Relaxed structures from a DFT study of these cases:
- a bilayer of α-In2Se3-type In2S3 (fourfold side down) on α-In2Se3-type In2S3 (fourfold side up) in AcBbA BcCaB stacking; sites lettered from the bottom, anions in capitals
- a bilayer of α-In2Se3-type In2S3 (fourfold side down) on α-In2Se3-type In2S3 (fourfold side up) midway between AcBbA BcCaB and AcBbA CaAbC stacking; sites lettered from the bottom, anions in capitals
- a bilayer of α-In2Se3-type In2S3 (fourfold side down) on α-In2Se3-type In2S3 (fourfold side up) in AcBbA AbBcA stacking; sites lettered from the bottom, anions in capitals
- a bilayer of α-In2Se3-type In2S3 (fourfold side down) on α-In2Se3-type In2S3 (fourfold side up) sliding from AcBbA BcCaB to AcBbA CaAbC stacking; sites lettered from the bottom, anions in capitals
- a bilayer of α-In2Se3-type In2S3 (fourfold side down) on α-In2Se3-type In2S3 (fourfold side up) with its upper layer shifted 5/12 of the cell's long diagonal from AcBbA AbBcA stacking; sites lettered from the bottom, anions in capitals

They can include metastable forms, forms that only their symmetry keeps from distorting, and reference structures, such as a clean host or a free molecule. Many lattices were held, and may come from another functional.

A free-standing sheet (4 In and 6 S atoms), relaxed in r2SCAN+rVV10:
10
Lattice="3.3495 -1.9338 0 3.3495 1.9338 0 0 0 30" pbc="T T F"
S 0 0 6.737
In 4.466 0 7.94
S 2.233 0 9.569
In 2.233 0 11.953
S 0 0 13.1
S 0 0 16.9
In 2.233 0 18.047
S 2.233 0 20.431
In 4.466 0 22.06
S 0 0 23.263

A free-standing sheet (4 In and 6 S atoms), relaxed in r2SCAN+rVV10 with the layers' lateral shift held:
10
Lattice="3.3495 -1.9338 0 3.3495 1.9338 0 0 0 30" pbc="T T F"
S 0.928 0 7.368
In 5.435 0 8.561
S 2.783 0 10.356
In 1 0 12.196
S 5.485 0 13.373
S 1.095 0 16.393
In 3.328 0 17.535
S 3.359 0 19.919
In 5.6 0 21.548
S 1.133 0 22.751

A free-standing sheet (4 In and 6 S atoms), relaxed in r2SCAN+rVV10 with the layers' lateral shift held:
10
Lattice="3.3495 -1.9338 0 3.3495 1.9338 0 0 0 30" pbc="T T F"
S 6.646 0 7.101
In 4.411 0 8.303
S 2.201 0 9.934
In 2.304 0 12.315
S 0.068 0 13.459
S 2.716 0 16.541
In 4.949 0 17.685
S 5.057 0 20.066
In 0.618 0 21.697
S 2.849 0 22.899

A free-standing sheet (2 In and 3 S atoms), relaxed in r2SCAN+rVV10:
5
Lattice="3.326 -1.9338 0 3.326 1.9338 0 0 0 21" pbc="T T F"
S 0.011 0 7.31
In 2.236 0 8.464
S 2.21 0 10.847
In 4.421 0 12.481
S 6.644 0 13.691

A free-standing sheet (2 In and 3 S atoms), relaxed in r2SCAN+rVV10:
5
Lattice="3.3729 -1.9338 0 3.3729 1.9338 0 0 0 21" pbc="T T F"
S 0.001 0 7.328
In 2.243 0 8.466
S 2.25 0 10.85
In 4.501 0 12.476
S -0.001 0 13.672

A free-standing sheet (4 In and 6 S atoms), relaxed in rev-vdW-DF2:
10
Lattice="3.3693 -1.9453 0 3.3693 1.9453 0 0 0 31" pbc="T T F"
S 0 0 7.236
In 4.492 0 8.458
S 2.246 0 10.083
In 2.246 0 12.488
S 0 0 13.655
S 0 0 17.345
In 2.246 0 18.512
S 2.246 0 20.917
In 4.492 0 22.542
S 0 0 23.764

A free-standing sheet (4 In and 6 S atoms), relaxed in rev-vdW-DF2 with the layers' lateral shift held:
10
Lattice="3.3693 -1.9453 0 3.3693 1.9453 0 0 0 31" pbc="T T F"
S 0.936 0 7.852
In 5.471 0 9.063
S 2.796 0 10.865
In 1.003 0 12.711
S 5.518 0 13.909
S 1.101 0 16.852
In 3.348 0 18.015
S 3.379 0 20.42
In 5.632 0 22.046
S 1.14 0 23.268

A free-standing sheet (4 In and 6 S atoms), relaxed in rev-vdW-DF2 with the layers' lateral shift held:
10
Lattice="3.3693 -1.9453 0 3.3693 1.9453 0 0 0 31" pbc="T T F"
S 6.68 0 7.579
In 4.431 0 8.801
S 2.213 0 10.428
In 2.324 0 12.831
S 0.075 0 13.996
S 2.736 0 17.005
In 4.984 0 18.169
S 5.085 0 20.573
In 0.618 0 22.199
S 2.862 0 23.421

A free-standing sheet (2 In and 3 S atoms), relaxed in rev-vdW-DF2:
5
Lattice="3.3457 -1.9453 0 3.3457 1.9453 0 0 0 21" pbc="T T F"
S 0.004 0 7.282
In 2.242 0 8.455
S 2.225 0 10.86
In 4.453 0 12.49
S 6.689 0 13.718

A free-standing sheet (2 In and 3 S atoms), relaxed in rev-vdW-DF2:
5
Lattice="3.3929 -1.9453 0 3.3929 1.9453 0 0 0 21" pbc="T T F"
S 0.001 0 7.3
In 2.257 0 8.457
S 2.264 0 10.863
In 4.527 0 12.485
S 6.785 0 13.7

A free-standing sheet (4 In and 6 S atoms), relaxed in optB86b-vdW:
10
Lattice="3.3621 -1.9411 0 3.3621 1.9411 0 0 0 31" pbc="T T F"
S 0 0 7.234
In 4.483 0 8.458
S 2.241 0 10.084
In 2.241 0 12.487
S 0 0 13.658
S 0 0 17.342
In 2.241 0 18.513
S 2.241 0 20.916
In 4.483 0 22.542
S 0 0 23.766

A free-standing sheet (4 In and 6 S atoms), relaxed in optB86b-vdW with the layers' lateral shift held:
10
Lattice="3.3621 -1.9411 0 3.3621 1.9411 0 0 0 31" pbc="T T F"
S 0.939 0 7.853
In 5.461 0 9.066
S 2.803 0 10.866
In 0.992 0 12.702
S 5.495 0 13.904
S 1.091 0 16.851
In 3.332 0 18.018
S 3.376 0 20.421
In 5.627 0 22.047
S 1.143 0 23.271

A free-standing sheet (4 In and 6 S atoms), relaxed in optB86b-vdW:
10
Lattice="3.3621 -1.9411 0 3.3621 1.9411 0 0 0 31" pbc="T T F"
S 0 0 7.594
In 4.483 0 8.818
S 2.241 0 10.444
In 2.241 0 12.848
S 0 0 14.016
S 2.241 0 16.985
In 4.483 0 18.152
S 4.483 0 20.556
In 0 0 22.182
S 2.241 0 23.406

A free-standing sheet (4 In and 6 S atoms), relaxed in optB86b-vdW with the layers' lateral shift held:
10
Lattice="3.3621 -1.9411 0 3.3621 1.9411 0 0 0 31" pbc="T T F"
S 6.663 0 7.578
In 4.419 0 8.801
S 2.205 0 10.428
In 2.324 0 12.829
S 0.079 0 13.997
S 2.724 0 17.003
In 4.967 0 18.171
S 5.078 0 20.572
In 0.621 0 22.199
S 2.86 0 23.422

A free-standing sheet (4 In and 6 S atoms), relaxed in optB86b-vdW with the layers' lateral shift held:
10
Lattice="3.3621 -1.9411 0 3.3621 1.9411 0 0 0 31" pbc="T T F"
S 6.716 0 7.521
In 4.474 0 8.745
S 2.234 0 10.372
In 2.256 0 12.775
S 0.011 0 13.944
S 3.373 0 17.056
In 5.618 0 18.225
S 5.596 0 20.628
In 1.112 0 22.255
S 3.354 0 23.479

A free-standing sheet (2 In and 3 S atoms), relaxed in optB86b-vdW:
5
Lattice="3.3386 -1.9411 0 3.3386 1.9411 0 0 0 21" pbc="T T F"
S 0.005 0 7.28
In 2.238 0 8.457
S 2.219 0 10.859
In 4.443 0 12.49
S 6.674 0 13.72

A free-standing sheet (2 In and 3 S atoms), relaxed in optB86b-vdW:
5
Lattice="3.3856 -1.9411 0 3.3856 1.9411 0 0 0 21" pbc="T T F"
S 0.001 0 7.299
In 2.252 0 8.459
S 2.259 0 10.863
In 4.518 0 12.484
S 6.77 0 13.702

A free-standing sheet (4 In and 6 S atoms), relaxed in LDA:
10
Lattice="3.3121 -1.9122 0 3.3121 1.9122 0 0 0 30" pbc="T T F"
S 0 0 6.838
In 4.416 0 8.044
S 2.208 0 9.635
In 2.208 0 12.007
S 0 0 13.16
S 0 0 16.84
In 2.208 0 17.993
S 2.208 0 20.365
In 4.416 0 21.956
S 0 0 23.162

A free-standing sheet (4 In and 6 S atoms), relaxed in LDA with the layers' lateral shift held:
10
Lattice="3.3121 -1.9122 0 3.3121 1.9122 0 0 0 30" pbc="T T F"
S 0.155 0 7.103
In 4.579 0 8.309
S 2.306 0 9.906
In 1.997 0 12.26
S 6.419 0 13.412
S 1.215 0 16.582
In 3.421 0 17.734
S 3.265 0 20.101
In 5.433 0 21.694
S 1.019 0 22.9

A free-standing sheet (4 In and 6 S atoms), relaxed in LDA with the layers' lateral shift held:
10
Lattice="3.3121 -1.9122 0 3.3121 1.9122 0 0 0 30" pbc="T T F"
S 6.572 0 7.235
In 4.362 0 8.441
S 2.175 0 10.033
In 2.279 0 12.403
S 0.068 0 13.554
S 2.71 0 16.445
In 4.92 0 17.596
S 4.989 0 19.968
In 0.591 0 21.559
S 2.798 0 22.765

A free-standing sheet (2 In and 3 S atoms), relaxed in LDA:
5
Lattice="3.2889 -1.9122 0 3.2889 1.9122 0 0 0 21" pbc="T T F"
S 0.015 0 7.332
In 2.215 0 8.49
S 2.181 0 10.861
In 4.369 0 12.456
S 6.568 0 13.668

A free-standing sheet (2 In and 3 S atoms), relaxed in LDA:
5
Lattice="3.3353 -1.9122 0 3.3353 1.9122 0 0 0 21" pbc="T T F"
S 6.663 0 7.35
In 2.209 0 8.492
S 2.231 0 10.864
In 4.457 0 12.451
S 0.005 0 13.65

A free-standing sheet (4 In and 6 S atoms), relaxed in r2SCAN+rVV10 with the layers' lateral shift held:
10
Lattice="3.3495 -1.9338 0 3.3495 1.9338 0 0 0 30" pbc="T T F"
S 3.338 1.843 7.034
In 4.453 -0.095 8.236
S 2.223 -0.053 9.868
In 2.252 0.121 12.246
S 3.365 -1.817 13.39
S 3.365 0.367 16.61
In 5.601 0.362 17.754
S 5.572 0.536 20.132
In 1.104 0.578 21.764
S 3.338 0.574 22.966
